Relaxed structures from a DFT study of an adlayer of CH3 on Pt(111)

They can include metastable forms and reference structures, such as a clean host or a free molecule. Learned potentials proposed many of the starting structures, and made any amorphous part.

A slab (C15H45Pt76), relaxed in rev-vdW-DF2 with the first 38 atoms held:
136
Lattice="12.1874 0 0 -6.0937 10.5546 0 0 0 22.5" pbc="T T F"
Pt 0 0 6
Pt 4.811 0.555 6
Pt 9.622 1.111 6
Pt 2.245 1.667 6
Pt 7.056 2.222 6
Pt -0.321 2.777 6
Pt 4.49 3.333 6
Pt 9.301 3.889 6
Pt 1.924 4.444 6
Pt 6.735 5 6
Pt -0.641 5.555 6
Pt 4.169 6.111 6
Pt -3.207 6.666 6
Pt 1.604 7.222 6
Pt 6.414 7.777 6
Pt -0.962 8.333 6
Pt 3.849 8.888 6
Pt -3.528 9.444 6
Pt 1.283 9.999 6
Pt 3.207 0.37 8.283
Pt 8.018 0.926 8.283
Pt 0.641 1.481 8.283
Pt 5.452 2.037 8.283
Pt 10.263 2.592 8.283
Pt 2.886 3.148 8.283
Pt 7.697 3.703 8.283
Pt 0.321 4.259 8.283
Pt 5.132 4.814 8.283
Pt -2.245 5.37 8.283
Pt 2.566 5.925 8.283
Pt 7.377 6.481 8.283
Pt 0 7.036 8.283
Pt 4.811 7.592 8.283
Pt -2.566 8.147 8.283
Pt 2.245 8.703 8.283
Pt -5.132 9.258 8.283
Pt -0.321 9.814 8.283
Pt 4.49 10.369 8.283
Pt 6.468 0.687 10.444
Pt 5.692 6.274 10.436
Pt 1.555 0.263 10.524
Pt 3.773 1.915 10.519
Pt 6.047 3.503 10.457
Pt 8.444 5.147 10.539
Pt -4.134 7.914 10.484
Pt 5.392 9.12 10.517
Pt -1.879 9.569 10.479
Pt 8.787 2.403 10.561
Pt -1.575 6.794 10.593
Pt 3.17 7.415 10.647
Pt 1.244 2.988 10.749
Pt 3.471 4.656 10.651
Pt 0.931 5.723 10.673
Pt 0.649 8.473 10.673
Pt 2.902 10.195 10.672
Pt 11.27 1.342 10.774
Pt -1.217 4.069 10.887
Pt 4.852 0.611 12.571
Pt 7.027 2.192 12.591
Pt 6.71 5.009 12.59
Pt 6.377 7.666 12.567
Pt -3.521 9.531 12.602
H -0.655 6.061 12.89
Pt 4.608 3.371 12.985
Pt 2.018 4.501 13.017
Pt 4.244 6.156 13.048
Pt -3.283 6.809 13.011
Pt 1.614 7.253 13.024
Pt 1.235 10.09 13.035
Pt 6.07 10.219 12.955
Pt 9.691 1.088 13.099
Pt 2.462 1.7 13.053
Pt 9.088 3.727 13.096
Pt -0.975 8.541 13.128
Pt 3.745 8.877 13.122
C -1.338 6.637 13.602
Pt -0.601 4.358 13.662
H -2.989 5.281 13.695
Pt 0.073 1.998 13.943
H -1.234 6.502 14.666
C 6.864 0.247 14.931
H 4.164 0.829 14.886
C 3.122 1.139 14.946
C 6.619 9.589 14.862
H 7.218 1.27 15.037
C 5.157 3.205 14.98
C 4.984 6.265 14.992
C -3.817 6.965 15.045
H 6.332 8.55 15.007
H -4.485 9.636 14.965
H 5.792 0.252 15.102
C 8.33 3.759 15.053
C 2.258 4.418 15.06
C 1.344 7.217 15.073
C 9.802 1.229 15.173
H 5.385 2.172 15.235
H 6.04 3.803 15.165
H 7.657 4.612 15.157
H 5.735 5.494 15.152
H 7.344 6.625 15.174
H 5.43 7.238 15.175
C -1.319 8.763 15.194
C 3.66 8.89 15.19
H 2.538 0.303 15.321
H 7.784 2.841 15.258
H 2.376 3.382 15.335
H 3.145 4.977 15.321
H 0.421 6.692 15.313
H -3.722 8.001 15.359
H 1.296 8.236 15.446
H -2.03 9.575 15.354
H 10.064 2.237 15.476
H 2.181 6.697 15.533
H 3.478 7.889 15.548
H 2.852 9.541 15.502
H 10.533 0.524 15.553
H 8.826 0.983 15.581
H 4.334 3.569 15.596
H 1.398 4.844 15.552
H -1.731 7.853 15.626
H 4.597 9.25 15.601
H 6.146 10.214 15.62
H 3.061 1.969 15.651
C -0.917 4.609 15.727
H 4.178 6.132 15.723
H -3.16 6.338 15.656
H -0.377 8.97 15.69
H 1.244 10.157 15.682
H 9.139 3.863 15.771
H -1.745 5.307 15.88
C 0.441 1.971 15.978
H 1.126 1.155 16.208
H -1.188 3.662 16.195
H 0.88 2.916 16.298
H -0.044 5.01 16.254
H -0.502 1.809 16.509

A slab (C15H45Pt76), relaxed in rev-vdW-DF2 with the first 38 atoms held:
136
Lattice="12.1874 0 0 -6.0937 10.5546 0 0 0 22.5" pbc="T T F"
Pt 0 0 6
Pt 4.811 0.555 6
Pt 9.622 1.111 6
Pt 2.245 1.667 6
Pt 7.056 2.222 6
Pt -0.321 2.777 6
Pt 4.49 3.333 6
Pt 9.301 3.889 6
Pt 1.924 4.444 6
Pt 6.735 5 6
Pt -0.641 5.555 6
Pt 4.169 6.111 6
Pt -3.207 6.666 6
Pt 1.604 7.222 6
Pt 6.414 7.777 6
Pt -0.962 8.333 6
Pt 3.849 8.888 6
Pt -3.528 9.444 6
Pt 1.283 9.999 6
Pt 3.207 0.37 8.283
Pt 8.018 0.926 8.283
Pt 0.641 1.481 8.283
Pt 5.452 2.037 8.283
Pt 10.263 2.592 8.283
Pt 2.886 3.148 8.283
Pt 7.697 3.703 8.283
Pt 0.321 4.259 8.283
Pt 5.132 4.814 8.283
Pt -2.245 5.37 8.283
Pt 2.566 5.925 8.283
Pt 7.377 6.481 8.283
Pt 0 7.036 8.283
Pt 4.811 7.592 8.283
Pt -2.566 8.147 8.283
Pt 2.245 8.703 8.283
Pt -5.132 9.258 8.283
Pt -0.321 9.814 8.283
Pt 4.49 10.369 8.283
Pt 11.213 1.219 10.548
Pt 1.289 2.888 10.466
Pt 6.08 3.456 10.537
Pt -1.271 4.105 10.525
Pt 3.55 4.585 10.458
Pt 8.409 5.199 10.534
Pt 0.927 5.792 10.509
Pt 5.823 6.322 10.457
Pt 3.198 7.473 10.504
Pt 1.634 0.142 10.642
Pt 3.844 1.806 10.647
Pt 8.653 2.386 10.585
Pt -4.128 7.97 10.64
Pt 0.644 8.558 10.643
Pt 5.478 9.059 10.637
Pt 2.874 10.179 10.639
Pt 6.413 0.737 10.665
Pt -1.59 6.884 10.675
Pt -1.896 9.626 10.661
Pt 1.893 4.406 12.586
Pt 6.766 4.984 12.634
Pt 4.207 6.104 12.574
Pt -0.334 2.754 12.663
Pt 9.634 1.087 12.922
Pt 9.36 3.874 12.863
Pt 1.671 7.196 12.855
Pt 2.17 1.715 13.015
Pt 7.036 2.33 13.021
Pt 4.437 3.395 12.954
Pt -0.577 5.537 13.034
Pt 6.417 7.682 12.967
Pt 3.866 8.867 13.05
Pt -3.487 9.41 13.041
Pt -6.059 10.494 13.006
Pt 4.78 0.608 13.056
Pt -3.178 6.635 13.057
Pt -0.887 8.316 13.05
Pt 1.275 10.061 13.08
C 2.342 6.372 14.63
H 1.965 5.359 14.742
H 3.426 6.307 14.687
C 6.057 6.821 14.83
C 1.612 2.347 14.931
C 9.8 3.761 14.866
H 5.033 6.474 14.897
C 9.721 1.115 14.969
C 6.958 3.044 14.98
H -1.393 3.352 15.007
C 4.227 3.937 14.961
H 7.216 4.106 15.029
H 6.666 5.941 14.998
C 4.62 0.833 15.102
H 0.526 2.28 15.065
H 1.924 3.375 15.096
H 3.296 4.455 15.141
C -0.174 5.292 15.081
C -3.414 6.451 15.111
C -0.591 8.094 15.079
C 3.793 8.614 15.123
C -3.454 9.308 15.099
C -5.951 10.409 15.069
C 1.177 10.386 15.126
H 0.282 4.314 15.244
H 9.803 0.107 15.317
H 7.152 0.888 15.296
H 3.684 1.329 15.323
H 10.57 1.706 15.281
H 5.047 4.59 15.261
H -2.426 4.749 15.251
H 8.269 5.518 15.35
H 0.468 7.974 15.297
H 1.09 0.237 15.39
H 8.81 1.531 15.357
H 5.964 2.925 15.368
H 9.069 3.167 15.371
H 0.477 6.068 15.434
H -1.138 7.237 15.432
H -2.62 8.711 15.431
H 2.756 8.687 15.424
H -4.378 8.85 15.423
H 6.144 9.368 15.36
H 11.555 0.445 15.528
H 5.449 1.411 15.482
H 1.99 7.001 15.455
H -4 7.26 15.508
H 4.152 7.654 15.451
H -3.39 10.31 15.505
H 7.635 2.498 15.636
H 4.221 3.032 15.568
H -2.443 6.465 15.601
H 6.251 7.569 15.611
H -0.965 8.971 15.592
H 4.403 9.348 15.633
H 0.336 9.879 15.554
H 2.08 10.055 15.614
H -1.469 10.417 15.578
H 2.092 1.713 15.686
H -1.075 5.353 15.678
